Relaxed structures: Fm-3m SrSe(100) on R-3m RbTbSe2(10-14)

2 cells of SrSe(100) on 1 of RbTbSe2(10-14), with [011] along [1-210]; the film is strained by +5.0% and −4.6% in the plane and +0.1% along its normal. The learned potential PET-MAD placed the film on the substrate, for up to three pairs of terminations. DFT then relaxed up to 6 Å on each side of the interface, with the rest of the substrate held and the rest of the film rigid, and the same atoms of each slab alone.

The interface (6 Rb, 24 Se, 12 Sr and 6 Tb atoms), relaxed in r2SCAN+rVV10:
48
Lattice="4.2151 0 0 0 9.2788 0 0 0 48" pbc="T T F"
Se 0.002 2.417 6.787
Rb 2.113 8.933 6.78
Se 0 6.226 7.232
Tb 2.106 4.225 7.267
Se 2.107 4.298 10.023
Rb 0.001 1.586 10.096
Tb 4.213 6.304 10.113
Se 2.106 8.229 10.323
Se 0 6.203 13.019
Rb 2.108 3.535 13.235
Tb 2.108 8.174 13.235
Se 0 0.866 13.45
Se 2.108 8.118 16.127
Tb 0 0.81 16.342
Rb 0 5.449 16.342
Se 2.108 2.78 16.558
Se 0.002 0.737 19.207
Rb 2.117 7.315 19.395
Tb 2.109 2.697 19.452
Se 4.215 4.635 19.678
Se 2.108 2.64 22.406
Rb 4.215 9.218 22.429
Tb 4.214 4.654 22.577
Se 2.106 6.557 22.633
Se 0.001 4.532 25.528
Sr 2.111 2.198 25.599
Sr 2.11 6.916 25.654
Se 0.002 9.211 25.714
Se 2.107 2.254 28.723
Sr 0.001 4.546 28.726
Se 2.108 6.854 28.747
Sr 0.001 9.197 28.752
Sr 2.108 2.23 31.847
Se 0.001 4.55 31.847
Sr 2.108 6.87 31.847
Se 0.001 9.189 31.847
Se 2.108 2.23 34.974
Sr 0.001 4.55 34.974
Se 2.108 6.87 34.974
Sr 0.001 9.189 34.974
Sr 2.114 2.235 38.103
Se 0.001 4.553 38.078
Sr 2.114 6.874 38.103
Se 0.001 9.193 38.078
Sr 0.005 4.553 41.135
Sr 0.005 9.192 41.135
Se 2.111 2.233 41.22
Se 2.111 6.873 41.22

The slab of R-3m RbTbSe2(10-14) alone (6 Rb, 12 Se and 6 Tb atoms), relaxed in r2SCAN+rVV10:
24
Lattice="4.2151 0 0 0 9.2788 0 0 0 30.24" pbc="T T F"
Se 0.002 2.417 7.115
Rb 2.113 8.933 7.108
Tb 2.106 4.225 7.595
Se 0 6.226 7.56
Rb 0.001 1.586 10.423
Se 2.107 4.298 10.351
Tb 4.213 6.304 10.44
Se 2.106 8.229 10.651
Se 0 6.203 13.347
Rb 2.108 3.535 13.562
Tb 2.108 8.174 13.562
Se 0 0.866 13.777
Se 2.108 8.118 16.455
Tb 0 0.81 16.67
Rb 0 5.449 16.67
Se 2.108 2.78 16.885
Se 0.003 0.752 19.581
Tb 2.106 2.68 19.787
Rb 2.112 7.393 19.805
Se 0.002 4.684 19.883
Tb 0.005 4.755 22.635
Se 2.11 2.755 22.673
Rb 0.006 0.048 23.132
Se 2.11 6.563 23.114

The strained slab of Fm-3m SrSe(100) alone (12 Se and 12 Sr atoms), relaxed in r2SCAN+rVV10:
24
Lattice="4.2151 0 0 0 9.2788 0 0 0 28.8" pbc="T T F"
Se 0.004 4.553 6.592
Se 0.004 9.192 6.592
Sr 2.113 2.232 6.676
Sr 2.113 6.871 6.676
Se 2.107 2.233 9.734
Sr 0.001 4.551 9.708
Se 2.107 6.872 9.734
Sr 0.001 9.191 9.708
Sr 2.108 2.23 12.836
Se 0.001 4.55 12.836
Sr 2.108 6.87 12.836
Se 0.001 9.189 12.836
Se 2.108 2.23 15.963
Sr 0.001 4.55 15.963
Se 2.108 6.87 15.963
Sr 0.001 9.189 15.963
Sr 2.114 2.235 19.092
Se 0.001 4.553 19.066
Sr 2.114 6.874 19.092
Se 0.001 9.193 19.066
Sr 0.005 4.553 22.124
Sr 0.005 9.192 22.124
Se 2.111 2.233 22.208
Se 2.111 6.873 22.208
